Relaxed structures: P42/mnm NiF2(110) on P-4m2 HgCdTe2(100) [zincblende (110)]

3 cells of NiF2(110) on 2 of HgCdTe2(100), with [1-10] along [001]; the film is strained by +0.5% and +0.4% in the plane and +0.0% along its normal. The learned potential PET-MAD placed the film on the substrate, for up to three pairs of terminations. DFT then relaxed up to 6 Å on each side of the interface, with the rest of the substrate held and the rest of the film rigid, and the same atoms of each slab alone.

The interface (10 Cd, 72 F, 10 Hg, 36 Ni and 20 Te atoms), relaxed in r2SCAN+rVV10:
148
Lattice="0 6.5552 0 -9.2178 0 0 0 0 56" pbc="T T F"
Te -6.916 4.779 7.228
Te -2.307 4.779 7.228
Hg -4.61 6.106 8.026
Hg -0.001 6.106 8.026
Cd -6.911 3.359 9.668
Cd -2.302 3.359 9.668
Te -9.216 1.704 9.77
Te -4.607 1.704 9.77
Hg -4.609 0 12.05
Hg 0 0 12.05
Te -6.913 4.909 12.05
Te -2.304 4.909 12.05
Te -4.609 1.646 14.354
Te 0 1.646 14.354
Cd -6.913 3.278 14.354
Cd -2.304 3.278 14.354
Hg -4.609 0 16.659
Hg 0 0 16.659
Te -6.913 4.909 16.659
Te -2.304 4.909 16.659
Te -4.609 1.646 18.963
Te 0 1.646 18.963
Cd -6.913 3.278 18.963
Cd -2.304 3.278 18.963
Hg -4.609 0 21.268
Hg 0 0 21.268
Te -6.913 4.909 21.268
Te -2.304 4.909 21.268
Te -4.609 1.646 23.572
Te 0 1.646 23.572
Cd -6.913 3.278 23.572
Cd -2.304 3.278 23.572
Hg -9.213 0.027 25.924
Te -6.901 4.938 25.875
Te -2.306 4.944 25.867
Hg -4.604 0.062 25.997
Cd -6.965 3.137 28.019
Cd -2.225 3.169 28.024
Te -4.586 1.643 28.33
Te -0.002 1.438 28.385
F -1.477 4.414 29.849
F -7.583 4.416 29.85
F -4.522 4.473 29.901
Ni -4.527 1.195 31.035
F -2.954 6.492 31.047
F -2.948 2.461 31.14
Ni -9.136 4.445 31.133
Ni -6.047 4.482 31.14
Ni -3.003 4.486 31.144
F -6.101 6.487 31.062
Ni -7.628 1.178 31.177
Ni -1.417 1.178 31.152
F -6.105 2.461 31.161
F -9.129 6.431 31.226
F -9.129 2.465 31.326
F -7.598 4.481 32.427
F -1.452 4.479 32.43
F -4.527 4.489 32.455
F -7.58 1.13 33.14
F -4.525 1.145 33.083
F -1.459 1.127 33.131
Ni -9.131 1.152 34.423
Ni -6.046 1.154 34.412
Ni -2.997 1.155 34.404
F -9.131 3.135 34.406
F -6.056 3.138 34.416
F -2.986 3.141 34.408
Ni -7.595 4.434 34.408
Ni -4.522 4.435 34.419
Ni -1.448 4.435 34.409
F -9.131 5.728 34.432
F -6.056 5.726 34.431
F -2.985 5.727 34.426
F -7.595 1.157 35.698
F -4.522 1.157 35.698
F -1.45 1.157 35.698
F -7.595 4.435 36.387
F -4.522 4.435 36.387
F -1.45 4.435 36.387
Ni -7.595 1.157 37.675
Ni -4.522 1.157 37.675
Ni -1.45 1.157 37.675
F -9.131 2.45 37.675
F -6.058 2.45 37.675
F -2.986 2.45 37.675
Ni -9.131 4.435 37.675
Ni -6.058 4.435 37.675
Ni -2.986 4.435 37.675
F -9.131 6.419 37.675
F -6.058 6.419 37.675
F -2.986 6.419 37.675
F -7.595 4.435 38.964
F -4.522 4.435 38.964
F -1.45 4.435 38.964
F -7.595 1.157 39.653
F -4.522 1.157 39.653
F -1.45 1.157 39.653
Ni -9.131 1.157 40.942
Ni -6.058 1.157 40.942
Ni -2.986 1.157 40.942
F -9.131 3.142 40.942
F -6.058 3.142 40.942
F -2.986 3.142 40.942
Ni -7.595 4.435 40.942
Ni -4.522 4.435 40.942
Ni -1.45 4.435 40.942
F -9.131 5.728 40.942
F -6.058 5.728 40.942
F -2.986 5.728 40.942
F -7.595 1.157 42.23
F -4.522 1.157 42.23
F -1.45 1.157 42.23
F -7.595 4.435 42.919
F -4.522 4.435 42.919
F -1.45 4.435 42.919
Ni -7.595 1.157 44.237
Ni -4.522 1.157 44.237
Ni -1.45 1.157 44.237
F -9.131 2.455 44.204
F -6.058 2.455 44.204
F -2.986 2.455 44.204
Ni -9.131 4.436 44.16
Ni -6.059 4.436 44.16
Ni -2.986 4.436 44.16
F -9.13 6.416 44.202
F -6.058 6.416 44.202
F -2.985 6.416 44.202
F -7.595 4.438 45.448
F -4.522 4.438 45.448
F -1.45 4.438 45.448
F -7.596 1.159 46.202
F -4.524 1.159 46.202
F -1.451 1.159 46.202
Ni -7.594 4.436 47.356
Ni -4.521 4.436 47.356
Ni -1.449 4.436 47.356
Ni -9.133 1.158 47.6
Ni -6.061 1.158 47.6
Ni -2.988 1.158 47.6
F -9.13 3.204 47.557
F -6.058 3.204 47.557
F -2.985 3.204 47.557
F -9.13 5.667 47.561
F -6.057 5.667 47.561
F -2.985 5.667 47.561
F -7.598 1.158 48.736
F -4.525 1.158 48.736
F -1.453 1.158 48.736

The strained slab of P42/mnm NiF2(110) alone (72 F and 36 Ni atoms), relaxed in r2SCAN+rVV10:
108
Lattice="0 6.5552 0 -9.2178 0 0 0 0 32" pbc="T T F"
F -7.597 4.436 6.572
F -4.524 4.432 6.573
F -1.453 4.434 6.571
Ni -9.134 4.437 7.746
Ni -6.061 4.436 7.746
Ni -2.988 4.436 7.748
F -9.133 2.395 7.76
F -6.06 2.394 7.761
F -2.989 2.394 7.759
F -9.133 6.479 7.763
F -6.061 6.478 7.764
F -2.987 6.478 7.764
Ni -7.597 1.159 7.897
Ni -4.524 1.157 7.897
Ni -1.452 1.159 7.896
F -7.597 4.435 9.113
F -4.525 4.431 9.113
F -1.451 4.433 9.114
F -7.596 1.158 9.833
F -4.524 1.154 9.834
F -1.451 1.158 9.833
Ni -9.133 1.159 11.126
Ni -6.06 1.159 11.126
Ni -2.987 1.158 11.126
F -9.131 3.138 11.103
F -6.061 3.138 11.104
F -2.987 3.137 11.107
Ni -7.596 4.437 11.08
Ni -4.524 4.435 11.08
Ni -1.45 4.435 11.081
F -9.133 5.736 11.104
F -6.059 5.735 11.104
F -2.987 5.734 11.104
F -7.596 1.158 12.391
F -4.524 1.158 12.391
F -1.451 1.158 12.391
F -7.596 4.435 13.08
F -4.524 4.435 13.08
F -1.451 4.435 13.08
Ni -7.596 1.158 14.369
Ni -4.524 1.158 14.369
Ni -1.451 1.158 14.369
F -9.133 2.451 14.369
F -6.06 2.451 14.369
F -2.987 2.451 14.369
Ni -9.133 4.435 14.369
Ni -6.06 4.435 14.369
Ni -2.987 4.435 14.369
F -9.133 6.42 14.369
F -6.06 6.42 14.369
F -2.987 6.42 14.369
F -7.596 4.435 15.657
F -4.524 4.435 15.657
F -1.451 4.435 15.657
F -7.596 1.158 16.346
F -4.524 1.158 16.346
F -1.451 1.158 16.346
Ni -9.133 1.158 17.635
Ni -6.06 1.158 17.635
Ni -2.987 1.158 17.635
F -9.133 3.142 17.635
F -6.06 3.142 17.635
F -2.987 3.142 17.635
Ni -7.596 4.435 17.635
Ni -4.524 4.435 17.635
Ni -1.451 4.435 17.635
F -9.133 5.728 17.635
F -6.06 5.728 17.635
F -2.987 5.728 17.635
F -7.596 1.158 18.924
F -4.524 1.158 18.924
F -1.451 1.158 18.924
F -7.596 4.435 19.613
F -4.524 4.435 19.613
F -1.451 4.435 19.613
Ni -7.597 1.158 20.93
Ni -4.524 1.158 20.93
Ni -1.451 1.158 20.93
F -9.132 2.456 20.898
F -6.06 2.456 20.898
F -2.987 2.456 20.898
Ni -9.133 4.437 20.853
Ni -6.06 4.437 20.853
Ni -2.987 4.437 20.853
F -9.132 6.416 20.895
F -6.059 6.416 20.895
F -2.987 6.416 20.895
F -7.596 4.439 22.141
F -4.524 4.439 22.141
F -1.451 4.439 22.141
F -7.598 1.159 22.895
F -4.525 1.159 22.895
F -1.453 1.159 22.895
Ni -7.595 4.437 24.049
Ni -4.523 4.437 24.049
Ni -1.45 4.437 24.049
Ni -9.135 1.158 24.294
Ni -6.062 1.158 24.294
Ni -2.99 1.158 24.294
F -9.132 3.205 24.251
F -6.059 3.205 24.251
F -2.986 3.205 24.251
F -9.131 5.668 24.255
F -6.059 5.668 24.255
F -2.986 5.668 24.255
F -7.599 1.158 25.429
F -4.527 1.158 25.429
F -1.454 1.158 25.429

The interface (10 Cd, 72 F, 10 Hg, 36 Ni and 20 Te atoms), relaxed in r2SCAN+rVV10:
148
Lattice="0 6.5552 0 -9.2178 0 0 0 0 56" pbc="T T F"
Te -9.214 1.51 7.171
Te -4.606 1.51 7.171
Cd -6.91 2.846 7.991
Cd -2.301 2.846 7.991
Hg -9.215 0.12 9.594
Hg -4.606 0.12 9.594
Te -6.912 4.975 9.762
Te -2.304 4.975 9.762
Te -4.609 1.646 12.016
Te 0 1.646 12.016
Cd -6.913 3.278 12.016
Cd -2.304 3.278 12.016
Hg -4.609 0 14.321
Hg 0 0 14.321
Te -6.913 4.909 14.321
Te -2.304 4.909 14.321
Te -4.609 1.646 16.625
Te 0 1.646 16.625
Cd -6.913 3.278 16.625
Cd -2.304 3.278 16.625
Hg -4.609 0 18.93
Hg 0 0 18.93
Te -6.913 4.909 18.93
Te -2.304 4.909 18.93
Te -4.609 1.646 21.234
Te 0 1.646 21.234
Cd -6.913 3.278 21.234
Cd -2.304 3.278 21.234
Hg -4.609 0 23.538
Hg 0 0 23.538
Te -6.913 4.909 23.538
Te -2.304 4.909 23.538
Te -0.002 1.745 25.778
Te -4.61 1.632 25.884
Cd -6.879 3.324 25.941
Cd -2.343 3.33 25.954
Hg -9.2 6.366 27.705
Hg -4.609 6.213 27.908
Te -6.999 4.806 28.346
Te -2.212 4.834 28.349
F -7.753 1.22 29.917
F -4.687 1.185 29.919
F -1.623 1.215 29.925
Ni -0.079 1.252 31.146
F -0.073 3.272 31.075
Ni -1.634 4.519 31.14
F -0.077 5.779 31.13
Ni -6.231 1.235 31.173
Ni -3.144 1.236 31.176
F -6.195 3.243 31.209
F -3.186 3.247 31.192
Ni -7.739 4.52 31.155
Ni -4.69 4.51 31.317
F -6.189 5.786 31.3
F -3.189 5.783 31.288
F -7.764 1.265 32.485
F -4.688 1.258 32.489
F -1.609 1.255 32.486
F -7.772 4.492 33.164
F -4.687 4.483 33.241
F -1.605 4.492 33.157
Ni -7.759 1.228 34.462
Ni -4.687 1.227 34.466
Ni -1.615 1.227 34.462
F -6.225 2.518 34.49
F -3.149 2.518 34.492
F -0.078 2.517 34.485
Ni -6.24 4.5 34.492
Ni -3.134 4.5 34.489
Ni -0.08 4.502 34.465
F -6.226 6.485 34.473
F -3.148 6.484 34.471
F -0.078 6.489 34.464
F -7.76 4.504 35.758
F -4.687 4.504 35.758
F -1.615 4.504 35.758
F -7.76 1.227 36.447
F -4.687 1.227 36.447
F -1.615 1.227 36.447
Ni -6.224 1.227 37.736
Ni -3.151 1.227 37.736
Ni -0.079 1.227 37.736
F -6.224 3.211 37.736
F -3.151 3.211 37.736
F -0.079 3.211 37.736
Ni -7.76 4.504 37.736
Ni -4.687 4.504 37.736
Ni -1.615 4.504 37.736
F -6.224 5.797 37.736
F -3.151 5.797 37.736
F -0.079 5.797 37.736
F -7.76 1.227 39.024
F -4.687 1.227 39.024
F -1.615 1.227 39.024
F -7.76 4.504 39.713
F -4.687 4.504 39.713
F -1.615 4.504 39.713
Ni -7.76 1.227 41.002
Ni -4.687 1.227 41.002
Ni -1.615 1.227 41.002
F -6.224 2.52 41.002
F -3.151 2.52 41.002
F -0.079 2.52 41.002
Ni -6.224 4.504 41.002
Ni -3.151 4.504 41.002
Ni -0.079 4.504 41.002
F -6.224 6.489 41.002
F -3.151 6.489 41.002
F -0.079 6.489 41.002
F -7.76 4.504 42.29
F -4.687 4.504 42.29
F -1.615 4.504 42.29
F -7.76 1.227 42.98
F -4.687 1.227 42.98
F -1.615 1.227 42.98
Ni -6.224 1.228 44.22
Ni -3.151 1.228 44.22
Ni -0.079 1.228 44.22
F -6.223 3.208 44.262
F -3.151 3.208 44.262
F -0.078 3.208 44.262
Ni -7.76 4.505 44.297
Ni -4.688 4.505 44.297
Ni -1.615 4.505 44.297
F -6.224 5.803 44.264
F -3.151 5.803 44.264
F -0.079 5.803 44.264
F -7.76 1.23 45.508
F -4.688 1.23 45.508
F -1.615 1.23 45.508
F -7.762 4.506 46.262
F -4.689 4.506 46.262
F -1.617 4.506 46.262
Ni -7.759 1.228 47.416
Ni -4.686 1.228 47.416
Ni -1.614 1.228 47.416
F -6.223 2.459 47.621
F -3.15 2.459 47.621
F -0.077 2.459 47.621
F -6.223 6.552 47.617
F -3.15 6.552 47.617
F -0.078 6.552 47.617
Ni -6.226 4.505 47.66
Ni -3.154 4.505 47.66
Ni -0.081 4.505 47.66
F -7.763 4.505 48.796
F -4.691 4.505 48.796
F -1.618 4.505 48.796
